Relaxed point defects in Si2Ge7Ni18 (P-6m2)

Each is one defect in a periodic cell, named by the atoms that it adds and removes. Nearby atoms may have rearranged, and its site needn't be the most stable one. Unless it was free, the lattice is the bulk crystal's, which may come from another functional.

One interstitial C atom (CGe14Ni36Si4), relaxed in r2SCAN with the lattice free:
55
Lattice="-0.1042 -0.0597 -5.0577 -6.7479 -10.3655 -0.2515 -5.6027 9.7013 0.0009" pbc="T T T"
Ni -8.683 -5.023 -5.266
Ni -6.898 -8.29 -5.194
Ge -4.75 -7.138 -5.223
Ni -10.62 -1.844 -5.193
Ge -8.549 -0.56 -5.222
Ge -6.585 -3.812 -5.146
Ge -2.549 -3.616 -4.897
Ge -4.399 -0.413 -4.896
Ge -6.245 2.853 -4.859
Ni -4.527 -4.819 -4.611
Ni -6.43 -1.526 -4.611
Ni -8.234 1.705 -4.567
Ni -2.333 0.757 -4.185
Ni -4.157 4.059 -4.167
Ni -6.106 7.29 -4.184
Ni -10.325 0.497 -4.036
Ni -6.6 -5.949 -3.87
Ni -8.444 -2.756 -3.87
Ni -4.064 -2.356 -3.583
Ni -5.952 0.824 -3.553
Ni -7.857 4.121 -3.552
C -9.41 -5.443 -3.453
Ni -12.348 -0.672 -3.385
Ni -1.951 3.15 -3.199
Ni -3.841 6.424 -3.198
Ge -3.938 1.974 -2.856
Ge -5.854 5.29 -2.856
Ni -6.151 -3.561 -2.839
Ge -2.014 -1.172 -2.835
Ge -6.56 -8.048 -2.729
Ge -10.242 -1.673 -2.729
Ni -8.177 -0.374 -2.748
Ni -10.006 2.793 -2.747
Si -8.064 -4.666 -2.429
Si -4.21 -4.629 -2.332
Si -6.105 -1.346 -2.331
Ni -4.066 -0.237 -2.164
Ge -7.952 1.867 -2.237
Ni -5.9 3.052 -2.177
Ni -7.833 6.285 -2.164
Ni -3.669 4.341 -1.651
Ni -1.757 1.052 -1.627
Ni -5.562 7.641 -1.627
Ni -10.583 0.348 -1.492
Ni -6.177 -5.712 -1.402
Ni -8.027 -2.509 -1.401
Ni -4.542 -2.632 -1.09
Ni -6.389 0.577 -1.043
Ni -8.289 3.866 -1.043
Ni -2.25 -1.309 -0.497
Ni -4.162 1.891 -0.477
Ge -2.074 3.078 -0.482
Ni -6.037 5.138 -0.477
Ge -3.966 6.353 -0.481
Si -0.21 -0.13 -0.326
